Relaxed structures: amorphous Al39Zn38B23 oxide

A learned potential made each cell by melting and quenching, and DFT then relaxed it at 0 K.

A cell of the glass, with its volume free (Al16B10O55Zn16), relaxed in r2SCAN+rVV10:
97
Lattice="10.3535 0 0 0 10.3535 0 0 0 10.3535" pbc="T T T"
O 10.167 2.454 0.01
Zn 4.85 4.943 0.143
O 7.078 1.248 0.2
O 3.247 0.221 0.293
O 8.032 4.138 0.274
Zn 7.388 9.804 0.618
O 8.238 7.995 0.8
O 2.393 2.948 0.985
Zn 7.672 5.853 1.083
O 4.427 6.983 1.06
Zn 7.975 2.477 1.34
Al 0.822 2.224 1.419
B 2.476 10.184 1.408
B 9.393 7.674 1.569
O 1.415 0.613 1.774
O 9.527 6.32 1.781
O 4.707 4.222 1.885
O 10.137 8.705 2.092
O 2.765 9.1 2.222
Al 3.086 3.762 2.391
Al 3.985 7.804 2.499
O 8.332 0.941 2.788
Zn 10.283 4.832 2.775
O 1.985 5.074 2.77
O 6.72 6.108 2.796
O 0.243 2.9 2.873
O 7.296 3.351 2.938
Al 6.027 4.526 3.002
O 5.366 8.556 3.245
Al 9.242 9.835 3.167
O 3.15 2.554 3.674
Al 6.828 7.636 3.689
Zn 1.321 8.69 3.687
O 8.074 8.762 3.743
O 3.309 6.813 3.795
B 2.163 5.931 3.879
Zn 1.534 1.46 4.032
Al 7.436 1.947 3.979
O 0.886 6.827 4.093
O 0.234 10.288 4.266
O 5.781 1.419 4.417
O 5.272 4.153 4.529
Zn 5.038 9.996 4.468
Al 4.491 2.587 4.832
O 9.939 5.005 4.765
B 10.25 6.335 4.989
O 3.219 0.274 5.248
O 2.348 5.282 5.212
O 6.881 7.043 5.37
O 8.262 2.278 5.506
Zn 1.016 3.902 5.489
O 2.43 8.413 5.527
Zn 9.723 0.933 5.768
Zn 6.033 5.213 5.843
Al 3.134 6.777 5.847
O 0.98 2.084 5.955
O 9.707 7.071 5.977
O 5.432 8.963 6.083
B 2.847 9.585 6.068
O 4.816 6.646 6.397
B 5.892 7.65 6.362
O 3.969 2.777 6.469
O 7.718 4.946 6.705
Al 8.205 6.656 6.818
O 8.53 10.19 6.854
Zn 2.639 1.526 6.968
Al 8.035 3.251 6.965
Zn 6.642 10.003 7.142
O 2.697 9.806 7.448
O 2.556 6.746 7.58
O 6.798 7.643 7.552
Zn 4.742 3.678 7.897
O 6.646 2.862 7.961
O 9.449 3.031 8.055
Zn 1.543 8.432 8.141
B 9.003 10.002 8.142
O 5.399 0.461 8.32
O 10.24 0.177 8.423
B 3.569 6.471 8.466
O 8.77 6.703 8.609
Al 0.27 1.828 8.728
O 2.002 2.001 8.761
O 3.967 5.195 8.797
O 8.167 9.407 9.027
O 4.158 7.539 9.135
Zn 4.287 9.516 9.102
Al 6.098 1.772 9.224
B 10.097 6.568 9.151
Al 7.403 7.747 9.3
O 0.45 7.689 9.374
O 0.135 5.3 9.453
Al 9.415 3.972 9.622
O 4.67 2.709 9.728
O 6.258 6.38 10.005
Al 3.141 1.966 10.086
O 5.897 8.67 10.197
B 5.2 7.395 10.305

A cell of the glass, with its volume free (Al18B10O59Zn17), relaxed in r2SCAN+rVV10:
104
Lattice="10.6785 0 0 0 10.6785 0 0 0 10.6785" pbc="T T T"
B 3.63 1.973 0.026
O 6.877 0.507 0.087
O 0.592 3.827 0.079
O 8.602 4.546 0.093
Al 1.827 10.441 0.066
O 5.799 8.546 0.186
O 3.638 7.679 0.697
Zn 8.525 8.203 0.676
Zn 6.35 2.288 1.004
B 4.665 8.598 0.971
O 4.254 2.298 1.236
B 8.752 4.207 1.442
O 1.284 6.179 1.494
O 3.94 5.07 1.649
O 8.837 0.238 1.742
O 1.567 9.989 1.728
O 8.143 3.051 1.817
Al 2.96 6.52 1.939
O 4.541 9.534 1.921
Zn 0.134 0.445 1.972
Zn 6.251 10.406 1.97
Zn 0.489 3.686 2.075
O 9.584 8.339 2.19
O 9.595 4.906 2.252
Al 3.762 3.511 2.476
Zn 10.413 6.69 2.623
O 6.559 1.422 2.833
O 10.342 2.053 2.889
O 2.125 3.229 2.851
Al 8.52 1.701 3.023
O 7.076 8.951 3.124
Zn 2.856 9.535 3.083
O 3.056 7.559 3.338
Al 8.796 9.452 3.309
Zn 1.384 1.8 3.951
O 4.677 3.343 4.007
O 8.726 0.32 4.163
O 2.633 0.381 4.186
Al 6.021 2.237 4.304
B 6.518 8.434 4.291
O 6.323 7.069 4.388
O 7.742 2.773 4.602
O 10.206 6.493 4.56
O 2.239 5.363 4.843
O 9.328 8.696 4.903
Al 2.773 7.018 4.992
Zn 0.385 4.867 5.093
O 0.558 3.017 5.323
B 9.535 7.401 5.325
O 6.241 9.19 5.375
Zn 3.337 3.902 5.46
B 5.714 6.597 5.535
O 5.485 1.178 5.579
B 8.579 3.129 5.641
Zn 3.557 0.693 5.781
O 4.387 6.844 5.816
O 1.738 8.125 5.762
Zn 9.44 10.587 5.845
O 8.867 4.396 5.952
O 0.558 0.333 6.312
Al 6.187 10.518 6.436
O 9.047 2.086 6.505
O 6.373 5.838 6.481
O 8.94 7.039 6.534
Al 0.888 2.004 6.672
O 2.709 2.161 6.681
Al 1.241 9.413 6.754
Al 8.065 5.582 6.924
O 7.752 0.268 7.2
O 2.855 10.058 7.245
B 7.971 1.661 7.313
O 3.5 4.436 7.34
Zn 4.481 5.971 7.631
O 10.489 8.962 7.693
Zn 8.633 8.642 7.81
O 5.094 10.358 7.828
O 7.212 2.543 7.941
B 3.935 9.567 7.898
Al 2.751 3.142 8.184
O 0.943 2.702 8.324
O 6.883 8.404 8.389
O 8.238 5.138 8.642
O 3.987 8.395 8.575
Al 7.726 3.46 9.412
O 5.03 6.165 9.42
Zn 6.277 10.057 9.376
O 2.127 6.111 9.523
Zn 10.602 8.355 9.523
Al 6.275 7.334 9.628
Al 2.909 7.623 9.714
O 8.995 2.096 9.801
O 3.441 3.019 9.801
Al 0.089 2.42 9.851
O 1.712 8.929 9.862
B 8.691 5.781 9.964
O 10.032 6.399 9.98
O 9 9.516 9.998
O 6.224 3.533 10.278
O 3.244 0.714 10.383
O 7.718 6.736 10.44
Zn 4.656 4.608 10.483
Al 0.85 5.558 10.542
Al 8.709 0.473 10.644
O 0.407 0.842 10.557

A cell of the glass, with its volume free (Al16B10O55Zn16), relaxed in r2SCAN+rVV10:
97
Lattice="10.4664 0 0 0 10.4664 0 0 0 10.4664" pbc="T T T"
O 4.516 4.416 0.022
O 7.951 9.005 0.167
Zn 6.194 9.919 0.192
B 5.623 7.308 0.266
B 0.512 4.463 0.519
O 1.368 3.494 0.744
O 6.227 6.317 0.987
O 5.015 8.344 0.956
O 3.269 1.755 1.287
O 9.871 4.779 1.342
Zn 2.36 10.385 1.35
O 6.2 0.788 1.447
B 8.355 8.57 1.393
Al 4.989 5.167 1.502
O 9.016 7.35 1.504
Zn 4.97 2.113 1.947
O 0.882 0.671 2.336
Zn 1.659 2.439 2.297
O 5.753 3.95 2.448
O 2.652 8.748 2.415
O 3.784 6.087 2.454
Al 4.182 7.881 2.489
O 8.023 9.337 2.506
Al 9.805 6.16 2.556
Al 7.337 0.55 2.71
Zn 9.144 3.505 2.847
O 0.971 6.502 3.031
O 8.082 2.035 3.068
Al 1.436 8.138 3.573
O 8.778 5.315 3.677
B 5.746 3.671 3.799
O 1.874 4.027 3.774
O 0.104 2.574 3.921
Al 2.662 5.66 3.851
O 5.158 8.022 3.931
Al 0.286 0.549 3.986
O 5.204 2.451 4.031
Zn 6.877 8.727 4.018
O 0.159 9.142 4.112
O 6.572 0.212 4.296
B 0.987 3.378 4.6
O 3.84 10.435 4.641
O 6.233 4.539 4.729
O 2.504 7.35 4.764
O 9.384 0.46 5.148
O 1.595 0.773 5.141
Al 5.186 1.075 5.113
Zn 7.969 1.699 5.111
O 3.661 5.117 5.248
Al 7.98 5.106 5.243
B 2.898 0.804 5.265
O 8.208 8.177 5.388
Zn 3.93 8.591 5.426
Al 9.652 9.277 5.736
O 8.371 3.431 5.774
O 3.575 1.756 6.011
O 0.889 3.518 5.994
Al 5.207 5.386 6.09
O 6.908 6.322 6.094
B 7.235 7.649 6.221
O 9.419 5.561 6.458
Zn 2.65 6.32 6.513
O 6.161 1.376 6.575
Al 9.767 3.861 6.715
O 0.216 8.295 6.708
O 4.465 6.829 6.97
O 6.516 8.493 6.997
Zn 2.389 2.653 7.218
O 3.768 9.323 7.305
O 5.452 4.222 7.438
Al 10.19 6.836 7.415
O 8.833 10.146 7.576
Zn 6.972 10.372 7.578
Al 5.66 2.53 7.846
O 1.282 5.989 7.782
Al 5.042 8.196 7.974
O 1.377 1.183 8.156
Zn 9.838 1.189 8.163
O 9.399 3.148 8.327
Al 3.878 0.129 8.555
O 2.27 3.996 8.621
O 4.219 1.867 8.652
O 7.161 2.405 8.794
B 1.448 5.043 8.778
O 9.247 7.195 8.825
B 8.08 3.4 8.875
O 5.492 9.856 8.924
B 1.355 0.29 9.219
Zn 5.77 5.108 9.163
Zn 9.352 9.047 9.166
O 7.76 4.619 9.408
O 5.521 7.151 9.372
O 2.562 10.287 9.748
O 0.142 10.419 9.734
O 0.613 5.278 9.872
Zn 3.188 3.018 10.165
Zn 8.771 6.061 10.242

A cell of the glass, with its volume free (Al18B10O59Zn17), relaxed in r2SCAN+rVV10:
104
Lattice="10.6302 0 0 0 10.6302 0 0 0 10.6302" pbc="T T T"
Zn 10.409 6.266 0.138
O 9.303 9.652 0.436
O 6.929 0.733 0.47
Al 8.68 0.662 0.516
O 4.84 3.031 0.498
O 3.191 7.31 0.691
Al 2.88 0.09 0.756
O 0.983 0.368 0.825
O 4.558 9.999 0.767
Al 3.126 2.976 0.911
O 1.158 2.87 1.037
O 7.677 3.766 0.997
Zn 7.923 8.477 1.142
Al 0.334 9.319 1.121
Zn 6.351 2.45 1.52
O 2.243 9.23 1.706
O 10.42 5.324 1.787
B 2.775 7.993 1.777
O 3.195 1.431 1.917
O 9.388 1.297 1.979
Al 0.497 1.533 2.244
Al 1.033 4.204 2.208
O 2.835 4.201 2.351
Zn 8.805 4.33 2.373
O 8.362 7.064 2.394
O 10.504 8.263 2.546
Zn 5.507 10.268 2.575
O 7.321 9.566 2.757
O 2.826 7.347 3.044
B 9.559 7.337 3.008
O 6.489 1.535 3.234
O 5.131 7.979 3.257
Zn 8.258 0.459 3.44
O 0.286 3.119 3.35
B 4.141 7.131 3.468
O 1.278 0.636 3.62
Al 3.025 0.942 3.618
Al 3.63 4.08 3.944
Zn 7.096 7.923 3.856
O 4.187 10.38 4.048
O 8.332 3.525 4.118
O 5.511 4.015 4.06
O 4.405 5.899 4.081
O 9.852 6.807 4.244
Zn 1.032 7.726 4.199
B 5.73 5.37 4.286
Al 6.761 2.757 4.441
O 3.403 2.383 4.565
O 6.826 6.007 4.627
O 9.469 1.045 4.795
Al 9.974 2.828 4.837
Al 0.41 0.327 5.277
O 2.545 4.479 5.35
O 1.091 9.276 5.328
Zn 5.063 9.262 5.255
Zn 8.716 5.675 5.359
O 6.883 8.861 5.585
O 2.042 6.831 5.737
O 0.896 2.073 5.835
O 9.96 4.278 5.951
O 6.391 2.418 6.099
Al 2.489 2.746 6.066
B 2.288 5.584 6.207
Al 1.986 8.511 6.665
O 3.887 8.5 6.687
O 8.35 6.767 7.124
O 10.589 0.074 7.199
O 8.487 2.334 7.216
B 7.073 2.544 7.247
Al 7.357 8.295 7.177
O 2.246 10.263 7.394
Al 9.572 3.716 7.533
O 2.395 5.226 7.501
O 3.264 2.154 7.586
B 1.142 0.362 7.782
B 4.528 7.923 7.801
Zn 3.988 0.086 7.897
O 5.839 7.711 7.855
Zn 8.855 0.559 8.013
O 1.163 7.92 8.094
O 8.396 9.357 8.115
B 8.614 6.123 8.336
O 8.404 4.761 8.364
O 6.532 2.879 8.459
O 5.633 0.157 8.704
O 1.279 1.378 8.695
O 0.199 3.746 8.694
Zn 10.023 8.509 8.811
B 2.628 1.945 8.922
Al 1.728 4.526 8.911
O 3.741 7.692 8.928
O 9.127 6.779 9.408
Zn 5.168 2.061 9.491
Al 2.048 7.4 9.595
O 9.064 1.652 9.742
O 2.649 3.212 9.669
O 3.299 0.97 9.786
Zn 7.838 3.46 9.81
Zn 0.203 2.272 10.081
O 1.562 5.764 10.057
Al 5.963 10.144 10.298
O 0.682 8.148 10.501
O 6.538 8.483 10.483
Zn 4.869 7.736 10.597

A cell of the glass, with its volume free (Al16B10O55Zn16), relaxed in r2SCAN+rVV10:
97
Lattice="10.2729 0 0 0 10.2729 0 0 0 10.2729" pbc="T T T"
O 9.617 0.088 0.135
O 1.208 5.072 0.13
O 3.493 4.429 0.23
B 0.601 9.889 0.298
Al 6.461 2.39 0.436
B 7.031 8.591 0.489
O 7.938 7.524 0.566
Al 5.06 5.067 0.721
O 3.287 8.019 0.957
O 5.25 1.292 1.083
O 2.393 1.356 1.164
Zn 9.316 1.851 1.186
O 6.322 3.966 1.159
O 6.044 8.732 1.368
O 0.434 3.018 1.493
O 0.044 6.775 1.476
O 1.089 9.697 1.647
Al 0.304 4.768 1.693
B 2.248 0.2 1.905
Zn 1.654 7.744 1.924
Al 8.614 6.681 1.986
Al 4.722 7.79 1.952
O 8.834 4.94 2.162
O 4.988 6.033 2.192
O 7.701 1.977 2.286
Al 1.948 2.707 2.444
Al 4.441 1.113 2.598
O 3.197 10.099 2.772
Zn 7.268 3.957 2.851
O 1.671 4.535 2.916
O 3.659 2.615 3.058
Al 7.329 0.83 3.542
O 7.934 7.169 3.493
O 8.2 9.543 3.502
O 1.872 6.781 3.555
O 1.112 1.767 3.727
B 2.352 5.489 3.65
O 4.648 7.87 3.685
O 5.618 0.599 3.792
Al 5.007 6.126 4.051
B 7.778 8.357 4.088
O 6.087 4.489 4.369
O 3.468 5.211 4.387
Zn 4.185 3.343 4.741
Zn 5.235 9.251 4.769
B 1.245 1.97 5.026
Zn 1.055 7.46 5.094
O 7.822 1.284 5.168
O 7.152 8.476 5.349
Zn 9.165 10.144 5.363
O 2.256 2.673 5.665
O 5.636 6.611 5.685
O 0.296 1.355 5.888
O 10.022 8.552 5.852
Al 6.516 4.889 6.103
B 6.767 7.324 6.23
O 2.751 7.655 6.158
O 5.001 2.212 6.311
O 0.983 5.658 6.31
O 7.747 6.224 6.368
Al 6.777 1.838 6.463
B 3.207 8.891 6.557
O 4.545 9.354 6.568
Zn 3.267 1.207 6.818
O 7.381 3.461 6.837
O 2.282 9.866 6.845
Zn 9.524 6.272 6.982
B 10.133 1.638 7.185
Zn 1.548 3.826 7.152
O 5.04 4.74 7.17
Al 2.004 6.609 7.525
O 6.446 7.827 7.628
Zn 0.567 9.223 7.596
O 6.903 0.555 7.686
O 10.214 2.851 7.749
O 9.55 0.526 7.783
Al 4.661 3.212 7.886
Zn 4.765 6.442 8.019
Al 5.794 9.483 8.125
O 0.501 7.373 8.22
O 3.111 2.431 8.296
O 2.438 5.064 8.407
Zn 8.458 3.579 8.497
O 3.226 7.479 8.518
O 8.838 5.438 8.837
Al 8.252 0.456 9.061
Zn 7.296 6.497 9.102
O 5.603 2.692 9.193
O 4.382 9.887 9.158
Al 3.138 8.765 9.647
O 7.155 9.424 9.646
O 1.474 9.515 9.589
O 8.055 2.079 9.831
B 2.413 4.828 9.797
O 5.573 6.198 9.769
Zn 10.224 6.469 9.783
Zn 3.913 1.496 9.89

A cell of the glass, with its volume free (Al18B10O59Zn17), relaxed in r2SCAN+rVV10:
104
Lattice="10.4881 0 0 0 10.4881 0 0 0 10.4881" pbc="T T T"
B 10.025 9.152 -0.001
O 8.053 4.506 0.159
Zn 7.247 2.751 0.336
Zn 6.844 5.987 0.446
O 6.716 7.936 0.534
O 5.324 3.002 0.911
O 8.716 1.67 1.087
O 0.983 4.067 1.074
O 9.352 9.307 1.207
O 3.972 7.452 1.322
Al 3.042 1.123 1.406
Zn 9.59 4.412 1.398
O 3.185 4.754 1.418
Zn 5.223 8.939 1.64
O 4.36 0.076 1.821
O 1.415 0.584 1.751
B 1.9 4.627 1.942
Al 8.539 0.182 1.991
O 9.51 6.194 2.048
Zn 10.477 7.763 1.959
O 6.009 5.364 2.169
Al 4.591 3.931 2.313
Zn 5.445 1.436 2.572
O 3.498 2.459 2.606
Al 4.69 6.548 2.607
O 6.993 0.166 2.871
O 1.522 5.021 3.213
Al 0.763 0.514 3.369
O 8.718 4.24 3.376
O 5.408 7.911 3.413
O 9.549 0.115 3.451
O 6.015 3.158 3.465
Al 7.011 4.795 3.653
O 4.192 5.24 3.722
Al 9.459 6.011 3.824
O 0.663 2.126 4.027
O 10.382 7.664 3.958
Zn 9.36 2.599 4.125
Zn 2.492 2.574 4.221
O 7.691 6.471 4.178
B 6.718 10.402 4.223
Al 2.655 5.329 4.519
Zn 9.255 9.101 4.642
Al 6.545 7.711 4.685
O 1.475 9.873 4.654
O 5.814 0.728 4.845
O 7.317 9.319 4.817
O 3.222 0.985 5.05
Al 6.295 2.578 5.176
B 2.582 10.317 5.318
O 8.037 2.039 5.4
O 2.555 6.768 5.445
O 6.767 4.363 5.46
O 2.559 3.927 5.627
O 10.051 5.59 5.574
Zn 1.074 7.963 5.605
O 5.67 7.662 6.176
O 4.977 2.564 6.347
Zn 0.678 4.186 6.323
O 3.222 9.679 6.372
Al 4.436 0.834 6.469
O 9.382 8.35 6.479
B 7.399 4.734 6.629
Zn 4.024 6.718 6.638
Al 9.238 6.616 6.825
Al 8.712 2.212 7.027
O 10.475 2.433 6.998
O 7.628 6.01 6.985
Al 3.486 3.362 7.223
O 7.915 3.748 7.482
O 4.35 5.008 7.458
O 5.556 10.337 7.541
Al 5.748 8.562 7.641
O 1.356 8.154 7.681
O 3.316 1.6 7.759
Zn 8.941 9.562 7.895
O 8.103 0.866 7.95
Al 2.795 9.078 7.994
O 1.724 3.729 8.051
B 0.689 2.69 8.347
O 4.186 8.005 8.311
O 9.981 6.195 8.364
O 7.2 8.45 8.674
Al 6.562 0.643 8.773
B 4.784 4.89 8.768
B 2.703 1.117 8.993
Zn 8.994 4.629 8.975
Al 0.861 7.093 9.005
O 1.313 1.576 9.057
O 2.81 10.233 9.233
O 10.12 3.097 9.258
O 4.191 3.724 9.272
O 5.907 2.095 9.397
O 5.459 5.783 9.494
O 2.21 6.165 9.497
O 9.887 10.045 9.497
Zn 2.15 4.301 9.946
Zn 3.852 6.961 10.034
B 6.94 8.818 10.021
B 4.734 2.609 10.105
O 6.792 10.16 10.245
Zn 10.265 1.408 10.344
O 3.486 1.794 10.27
O 0.339 8.032 10.442
